Relaxed structures: amorphous Si80Mg20 oxynitride with 17% N

A learned potential made each cell by melting and quenching, and DFT then relaxed it at 0 K.

A cell of the glass, with its volume free (Mg7N10O50Si29), relaxed in r2SCAN+rVV10:
96
Lattice="10.7314 0 0 0 10.7314 0 0 0 10.7314" pbc="T T T"
O 5.998 1.165 0.038
O 1.002 2.52 0.012
O 1.222 6.613 0.022
Si 3.528 8.743 0.308
O 4.403 10.082 0.409
N 10.704 0.246 0.907
Si 10.264 9.347 0.999
O 6.864 9.728 1.095
Si 5.66 0.029 1.185
Si 3.812 4.287 1.37
O 4.192 2.774 1.468
Mg 0.719 6.098 1.78
O 9.016 8.667 1.755
O 3.44 8.183 1.869
O 0.663 8.595 1.926
O 2.341 4.586 2.1
O 5.045 5.132 2.203
Si 7.56 8.96 2.327
Si 0.748 0.683 2.392
O 1.596 2.102 2.416
N 10.439 4.374 2.461
O 2.165 10.47 2.514
O 5.321 0.455 2.69
Mg 3.552 1.451 2.722
Si 2.079 8.78 2.715
Si 1.158 3.627 2.817
O 7.569 3.893 2.869
N 6.686 7.695 2.926
Mg 4.777 7.015 3.019
Si 6.06 4.341 3.32
O 1.655 7.026 3.286
Si 9.091 4.402 3.473
N 10.394 0.671 3.588
O 7.82 10.056 3.557
O 8.812 6.005 3.781
Si 7.452 6.812 4.128
O 5.15 3.451 4.248
O 2.77 8.848 4.256
Si 9.307 10.443 4.285
O 6.312 5.625 4.387
Mg 6.183 0.186 4.493
O 1.399 3.614 4.451
O 3.387 1.341 4.635
Si 2.365 7.262 4.709
O 3.771 6.473 4.797
O 9.956 9.022 4.815
N 9.399 3.57 4.986
O 8.46 0.685 5.385
O 7.593 7.633 5.491
Si 0.295 3.533 5.643
Mg 4.818 4.991 5.595
Mg 2.908 10.319 5.555
O 5.049 10.032 5.827
Si 9.059 2.125 5.928
Si 3.647 2.194 5.953
N 1.413 7.468 6.075
Si 0.082 8.768 6.221
O 5.247 1.981 6.331
O 3.394 3.801 6.367
N 10.685 2.063 6.485
N 1.025 10.114 6.499
O 0.911 4.618 6.723
O 2.623 1.39 6.968
O 7.848 2.418 6.994
Si 7.959 7.833 7.049
O 6.168 4.415 7.106
Si 0.989 0.868 7.223
Si 6.318 2.784 7.237
O 9.489 8.39 7.189
Si 5.197 9.402 7.307
O 3.797 8.481 7.383
Si 2.332 4.515 7.491
Si 2.445 7.515 7.472
O 6.665 8.722 7.575
O 7.891 6.395 7.782
N 3.05 5.976 8.036
Si 6.906 5.294 8.419
O 1.294 8 8.459
O 5.071 10.539 8.485
O 5.886 2.319 8.734
O 2.284 3.525 8.72
N 0.915 0.993 8.909
O 5.593 6.031 8.965
Si 4.997 1.109 9.428
O 7.57 4.307 9.424
Si 2.022 2.153 9.518
Si 4.081 6.08 9.478
O 3.512 1.563 9.773
O 9.112 1.668 9.982
Si 1.006 7.996 10.026
Mg 7.503 2.553 10.085
O 4.099 7.572 10.122
Si 10.609 1.324 10.289
O 10.284 8.685 10.254
O 2.09 9.159 10.522
O 3.798 4.982 10.629

A cell of the glass, with its volume free (Mg8N10O51Si29), relaxed in r2SCAN+rVV10:
98
Lattice="10.7156 0 0 0 10.7156 0 0 0 10.7156" pbc="T T T"
O 5.444 0.012 0.044
Si 2.253 4.026 0.028
O 1.317 5.379 0.141
Si 9.258 0.369 0.16
O 1.368 2.707 0.417
O 9.227 4.906 0.386
O 4.492 6.271 0.451
O 7.905 0.675 1.03
O 3.421 4.081 1.242
N 10.105 7.317 1.235
Mg 1.997 8.929 1.211
O 10.581 0.408 1.253
Si 6.328 0.54 1.283
Si 0.599 6.093 1.437
Si 1.022 1.543 1.494
O 5.858 2.074 1.804
Si 4.361 5.368 1.782
O 2.385 0.859 1.999
Si 9.073 4.737 1.987
O 1.749 7.02 2.105
O 8.238 3.366 2.225
N 5.86 4.781 2.311
Mg 3.609 2.447 2.547
N 0.028 4.861 2.499
O 6.069 10.218 2.508
Si 6.653 3.273 2.607
Si 9.207 7.496 2.655
O 8.303 8.839 2.657
O 0.369 2.289 2.832
N 8.281 6.044 2.798
O 6.073 7.56 2.919
O 3.003 8.88 3.014
O 3.834 6.209 3.08
Si 6.632 6.068 3.23
Si 6.789 8.994 3.245
Si 2.702 7.354 3.423
Si 0.827 3.748 3.556
N 2.477 3.754 3.839
O 10.282 7.665 3.836
Mg 2.896 10.614 3.838
Mg 10.284 0.829 3.889
O 4.302 1.351 3.898
O 6.66 3.158 4.221
O 1.093 10.671 4.747
O 6.428 5.691 4.803
O 6.825 9.171 4.825
O 8.785 0.879 4.953
O 0.077 3.616 4.977
N 1.98 7.226 4.979
Si 0.28 7.417 5.254
Si 2.992 3.84 5.442
Si 6.978 4.275 5.384
Si 4.49 1.37 5.495
O 8.526 4.345 5.735
O 3.815 10.572 5.696
O 10.43 6.08 5.945
O 5.986 1.296 6.136
Si 10.064 4.519 6.123
O 10.638 8.712 6.141
N 3.657 2.595 6.266
Si 0.756 10.118 6.254
Si 6.918 9.118 6.432
Si 8.864 0.618 6.512
N 3.019 5.119 6.504
Si 2.731 6.787 6.526
O 6.24 3.806 6.722
N 4.003 7.878 6.905
O 10.448 0.47 6.977
O 6.846 7.56 6.963
Si 3.884 9.647 7.045
O 8.172 9.942 6.979
O 2.052 9.704 7.145
O 5.601 9.678 7.151
O 8.128 1.866 7.384
Si 6.485 2.261 7.363
O 10.634 3.991 7.538
O 1.734 6.94 7.831
Si 5.432 7.507 7.799
Mg 4.396 3.857 7.957
Mg 1.522 5.002 8.089
O 5.26 5.961 8.537
O 3.823 10.183 8.625
O 5.646 2.405 8.679
Mg 9.285 2.967 8.669
O 8.26 4.59 8.736
Mg 2.117 8.612 8.896
O 2.803 4.025 9.26
N 5.547 8.213 9.41
O 9.338 7.013 9.458
O 9.561 1.48 9.82
Si 8.45 5.669 9.848
Si 4.627 9.572 9.929
Si 5.601 6.636 10.042
O 0.795 8.613 10.254
Si 9.98 8.151 10.439
O 9.09 9.511 10.465
O 7.057 6.193 10.556
O 3.36 8.956 10.681

A cell of the glass, with its volume free (Mg7N10O50Si29), relaxed in r2SCAN+rVV10:
96
Lattice="11.0401 0 0 0 11.0401 0 0 0 11.0401" pbc="T T T"
O 2.857 9.983 0.019
O 9.133 0.936 0.306
O 5.148 0.996 0.341
Si 2.927 8.383 0.301
O 0.725 3.709 0.377
O 0.583 11.004 0.739
O 5.333 3.889 0.882
Mg 10.106 7.516 0.987
Mg 9.862 4.124 1.081
O 1.6 7.978 1.161
O 4.212 8.007 1.15
Si 10.087 10.922 1.189
O 6.635 8.77 1.51
N 9.408 9.405 1.512
Si 5.522 0.658 1.844
Si 8.458 1.387 1.769
O 2.768 3.132 1.862
Si 1.346 3.962 1.868
O 1.8 5.544 1.926
O 8.319 2.969 2.006
Si 4.345 3.463 2.103
N 7.208 0.284 2.171
Si 5.161 8.811 2.166
Si 7.828 9.604 2.271
O 4.729 10.358 2.391
Si 1.446 6.995 2.497
O 9.794 0.752 2.586
N 5.024 2.041 2.854
O 10.952 7.322 2.886
N 0.076 3.786 2.993
O 4.354 4.78 3.052
O 5.028 8.044 3.581
O 2.456 7.355 3.701
Mg 10.057 8.893 3.662
N 8.067 8.83 3.761
Mg 7.692 3.275 3.856
O 6.648 4.714 4.392
O 0.646 1.617 4.482
Si 4.947 2 4.548
Si 10.955 3.09 4.482
Si 5.069 4.798 4.514
Si 3.835 7.5 4.535
O 6.538 1.707 5.005
O 9.309 2.83 5.052
O 1.756 10.187 5.071
O 4.492 3.4 5.195
Si 7.297 8.773 5.228
O 4.096 0.866 5.34
O 10.331 10.438 5.278
Si 0.685 0.296 5.371
N 4.395 6.117 5.371
O 6.383 10.129 5.351
O 3.58 8.563 5.724
O 0.447 3.869 5.904
O 6.493 7.59 5.976
Si 6.762 0.459 6.074
O 8.479 8.976 6.364
Si 2.351 9.354 6.415
N 8.368 0.679 6.585
Si 8.772 2.341 6.593
Si 9.326 10.303 6.6
Si 5.417 6.618 6.661
Si 4.167 0.565 6.948
O 0.796 0.854 6.902
O 7.542 3.229 7.116
N 1.192 8.362 7.151
O 5.742 0.536 7.342
O 6.124 5.329 7.31
Si 0.187 3.532 7.487
N 2.938 10.583 7.454
Mg 1.149 6.413 7.629
O 9.935 2.607 7.658
O 3.579 1.787 7.9
O 4.567 7.253 7.897
Si 2.004 1.144 7.987
O 10.114 10.008 7.966
Si 7.153 4.44 8.148
O 1.398 2.799 8.264
Si 0.074 8.776 8.34
O 11.001 4.927 8.356
O 8.459 5.324 8.532
O 2.561 5.551 8.612
O 10.394 7.311 8.655
Si 3.758 6.526 9.099
Si 9.792 5.868 9.328
O 6.393 3.816 9.452
O 1.877 0.791 9.619
Mg 1.906 4.006 9.815
O 0.653 9.358 9.76
O 2.982 7.683 9.914
Mg 3.975 1.428 10.002
O 3.736 3.341 10.032
O 4.774 5.761 10.096
Si 5.071 4.185 10.356
Si 1.446 10.54 10.516
N 9.797 5.842 10.963

A cell of the glass, with its volume free (Mg8N12O54Si32), relaxed in r2SCAN+rVV10:
106
Lattice="11.1844 0 0 0 11.1844 0 0 0 11.1844" pbc="T T T"
O 9.112 5.53 0.026
Si 6.073 6.216 0.078
Si 0.994 0.291 0.334
O 8.826 0.63 0.266
O 1.836 4.394 0.371
Si 3.52 9.943 0.462
O 6.689 10.323 0.656
Si 8.181 1.973 0.931
O 9.906 9.153 0.857
Si 1.552 6.117 1.026
O 1.98 10.31 1.025
Si 1.875 2.881 1.104
Si 9.509 10.648 1.207
Mg 9.955 4.585 1.558
N 5.657 5.806 1.626
N 10.988 0.351 1.651
O 2.833 6.487 1.833
O 4.209 9.279 1.776
O 0.423 3.049 1.877
N 0.126 6.035 1.856
N 6.899 1.571 2.033
O 9.293 2.571 2.056
N 3.152 2.948 2.143
Si 6.975 10.997 2.113
Mg 3.765 4.872 2.272
Mg 0.597 9.648 2.43
Si 10.703 1.836 2.478
O 8.524 10.643 2.52
O 3.728 0.337 2.98
Si 4.468 10.106 3.125
Si 5.751 5.997 3.245
O 6.052 10.397 3.293
Si 3.571 1.911 3.388
Si 10.876 6.541 3.393
O 7.319 3.892 3.543
O 9.44 5.54 3.505
O 11.058 8.156 3.498
Si 6.612 2.388 3.575
O 5.029 2.429 3.908
O 10.973 1.716 4.043
O 7.097 6.438 4.02
N 4.484 5.403 4.072
O 1.083 10.603 4.165
Si 8.057 5.142 4.331
O 3.931 9.155 4.298
O 2.401 1.788 4.553
Si 1.039 0.921 4.782
O 7.258 1.59 4.811
O 0.34 6.077 4.823
Mg 0.526 9.035 5.131
Si 4.124 5.53 5.724
Si 3.915 8.592 5.79
O 8.105 4.794 5.904
O 4.484 7.135 6.015
O 2.471 5.433 6.061
Si 0.911 5.63 6.248
O 2.277 8.552 6.175
Si 7.575 1.145 6.327
O 9.18 1.129 6.334
O 0.635 0.898 6.353
O 10.431 8.902 6.452
O 4.858 4.58 6.727
O 6.916 10.882 6.675
O 4.613 9.615 6.777
O 11.153 4.505 6.915
O 9.173 6.693 7.075
Si 10.477 1.031 7.27
Si 8.081 5.523 7.394
O 0.67 6.928 7.388
O 7.031 2.186 7.488
Si 10.109 7.861 7.576
Si 1.856 8.087 7.698
Si 5.664 10.454 7.663
O 4.917 0.71 7.993
O 6.762 6.196 7.974
O 10.561 2.342 8.211
O 10.305 10.953 8.215
Si 10.454 3.938 8.291
O 3.116 7.416 8.428
O 1.265 9.335 8.481
N 8.836 4.506 8.607
Mg 4.807 4.702 8.62
Si 5.969 1.8 8.664
O 2.868 4.456 9.03
Mg 6.438 7.764 9.05
N 6.076 9.689 9.097
Si 10.975 9.795 9.102
N 10.017 8.385 9.166
O 5.007 2.886 9.321
O 0.178 4.43 9.546
O 6.665 0.987 9.907
Si 1.674 4.897 9.92
Mg 3.595 1.668 10.077
Si 3.224 7.249 10.066
Si 8.229 4.562 10.25
O 4.706 6.498 10.225
O 6.636 4.932 10.365
O 0.227 10.645 10.397
Si 5.931 10.763 10.425
N 1.739 6.524 10.515
O 3.297 8.695 10.67
O 7.097 7.419 10.886
N 4.333 11.167 10.888
O 8.267 3.1 10.985
Mg 9.149 7.629 10.969
N 1.776 1.7 11.104

A cell of the glass, with its volume free (Mg7N10O50Si29), relaxed in r2SCAN+rVV10:
96
Lattice="10.6488 0 0 0 10.6488 0 0 0 10.6488" pbc="T T T"
O 2.304 0.178 0.126
O 4.879 1.316 0.315
Mg 10.51 2.638 0.296
Si 3.287 1.485 0.355
N 7.448 1.346 0.773
Si 7.576 3.138 0.778
Mg 6.437 5.923 0.872
O 9.047 3.645 1.187
Mg 0.455 5.281 1.17
N 2.231 6.454 1.224
O 7.69 7.212 1.42
Si 5.915 0.976 1.525
Mg 9.004 10.379 1.511
O 6.699 4.169 1.713
O 10.207 1.257 1.784
O 3.019 2.129 1.798
O 5.471 10.052 1.751
O 0.956 3.676 2.028
Si 2.485 7.377 2.551
O 3.935 8.121 2.601
O 1.218 8.379 2.691
Si 2.035 2.851 2.838
Si 8.403 7.329 2.819
O 5.865 1.721 2.927
Mg 8.316 4.315 3.036
O 9.343 8.754 2.967
Si 4.526 9.586 2.979
N 9.494 6.023 3.117
Si 10.186 1.592 3.382
O 3.217 10.455 3.399
N 1.235 1.679 3.818
Si 0.131 8.66 3.837
O 2.962 3.784 3.868
O 2.394 6.464 3.888
O 9.105 0.582 4.009
O 7.224 7.441 3.99
O 9.657 3.085 4.056
O 5.593 9.557 4.201
Si 2.002 0.285 4.383
Mg 6.202 2.525 4.581
O 0.755 9.905 4.617
O 6.972 4.337 4.75
Si 2.458 5.081 4.673
Si 10.148 5.998 4.679
O 0.809 4.83 4.978
O 10.588 7.524 5.012
Si 6.246 8.31 4.958
O 4.95 7.509 5.532
Si 10.163 3.606 5.593
Mg 8.428 0.232 5.783
O 2.667 0.435 5.829
N 9.279 5.078 5.811
O 3.364 5.445 5.949
O 6.829 1.418 6.064
Si 7.61 5.004 6.09
O 7.293 8.952 6.099
Si 3.838 6.899 6.535
O 7.227 6.504 6.645
N 10.326 2.576 6.785
O 2.568 7.862 6.909
O 5.084 10.263 6.932
Si 3.632 0.349 7.083
Si 5.918 1.007 7.337
N 4.365 1.871 7.422
O 7.212 4.065 7.361
Si 7.556 7.923 7.377
N 9.435 0.014 7.487
O 2.283 3.826 7.838
O 4.583 6.539 7.916
Si 10.085 1.484 7.992
O 9.004 8.053 8.02
O 1.034 6.28 8.285
Si 1.684 7.791 8.336
O 2.906 10.356 8.339
Si 3.641 3.07 8.402
O 6.442 8.217 8.553
O 6.765 0.845 8.701
O 4.923 4.017 8.682
Si 9.614 9.462 8.678
Si 6.486 4.269 8.774
Si 1.571 4.849 8.933
N 0.678 9.088 8.887
O 0.775 1.19 8.968
Si 5.566 6.98 9.081
O 9.14 1.962 9.343
Si 1.624 10.49 9.304
O 6.671 5.793 9.397
O 2.808 7.855 9.525
O 2.939 5.258 9.73
Si 8.004 0.796 9.791
O 3.015 2.493 9.787
O 7.139 3.396 9.901
O 0.485 4.318 9.991
N 8.84 10.002 10.117
Si 3.155 6.631 10.53
O 4.843 6.894 10.584

A cell of the glass, with its volume free (Mg7N10O50Si29), relaxed in r2SCAN+rVV10:
96
Lattice="10.6159 0 0 0 10.6159 0 0 0 10.6159" pbc="T T T"
O 1.838 2.289 -0.001
O 5.258 6.385 0.011
O 8.75 10.004 0.08
N 6.359 3.823 0.199
Si 2.248 3.867 0.171
Si 10.23 9.313 0.224
O 0.739 10.449 0.229
Si 0.532 1.411 0.379
O 3.727 4.215 0.63
Si 5.208 4.923 0.725
O 9.375 6.224 0.718
O 5.067 0.677 0.811
Mg 6.157 7.955 0.854
O 7.909 1.741 1.115
O 1.234 4.403 1.336
Si 3.054 8.608 1.378
Si 7.115 3.103 1.531
O 10.156 8.461 1.608
O 2.745 10.208 1.732
Si 9.075 7.273 1.934
O 4.696 8.891 1.949
O 0.15 1.492 1.96
O 7.589 7.873 2.106
Si 4.301 10.548 2.058
O 8.209 4.124 2.25
O 5.468 5.199 2.335
O 2.281 7.666 2.426
O 6.229 2.549 2.801
Si 1.35 4.203 2.949
O 9.339 6.378 3.267
O 1.803 2.715 3.402
Si 9.041 4.784 3.433
Si 0.633 1.544 3.523
N 7.314 0.065 3.634
N 4.492 0.649 3.581
O 10.506 4.182 3.621
O 2.297 5.296 3.595
Si 6.151 1.242 3.777
Si 2.644 6.876 3.792
Si 5.381 5.655 3.862
O 4.268 6.8 3.918
Mg 6.98 8.603 3.994
O 1.775 0.469 4.27
O 6.827 6.374 4.403
N 9.884 1.465 4.497
Si 8.65 0.259 4.655
O 9.373 9.293 4.705
Si 3.303 1.001 4.801
O 8.4 4.344 4.917
Mg 0.842 9.302 5.048
N 5.549 4.487 5.112
N 1.898 7.579 5.103
O 6.136 1.852 5.334
O 3.621 2.527 5.351
O 5.672 8.631 5.442
Si 7.082 5.167 5.571
Si 5.085 3.047 5.875
Mg 9.358 2.763 5.968
O 3.391 0.216 6.238
N 8.22 0.165 6.346
Si 9.134 9.368 6.47
O 3.947 6.684 6.637
Si 2.307 6.854 6.555
Si 4.99 7.965 6.67
O 1.653 5.353 6.813
O 8.353 7.991 6.876
N 0.099 9.42 6.931
N 7.411 5.385 7.167
Mg 6.872 1.307 7.279
O 5.522 2.98 7.428
O 8.3 2.664 7.733
O 4.15 8.937 7.696
O 0.078 3.505 7.819
Si 7.512 6.937 7.754
Si 3.469 10.392 7.793
O 5.987 7.484 7.898
O 1.884 7.64 7.91
Si 0.961 4.881 8.177
Si 0.969 8.956 8.242
O 2.053 10.197 8.514
O 4.535 0.608 8.728
Mg 6.733 3.98 8.674
Si 9.458 3.006 8.807
O 10.528 5.938 8.809
O 2.02 4.54 9.336
O 8.067 6.861 9.288
Mg 4.448 7.713 9.357
O 6.981 0.868 9.455
O 0.019 8.504 9.512
O 8.838 4.285 9.627
Si 9.243 5.87 9.788
Si 5.537 0.132 9.947
N 9.792 1.753 9.897
O 5.742 9.174 10.02
Si 8.343 0.928 10.44
O 2.986 8.159 10.507
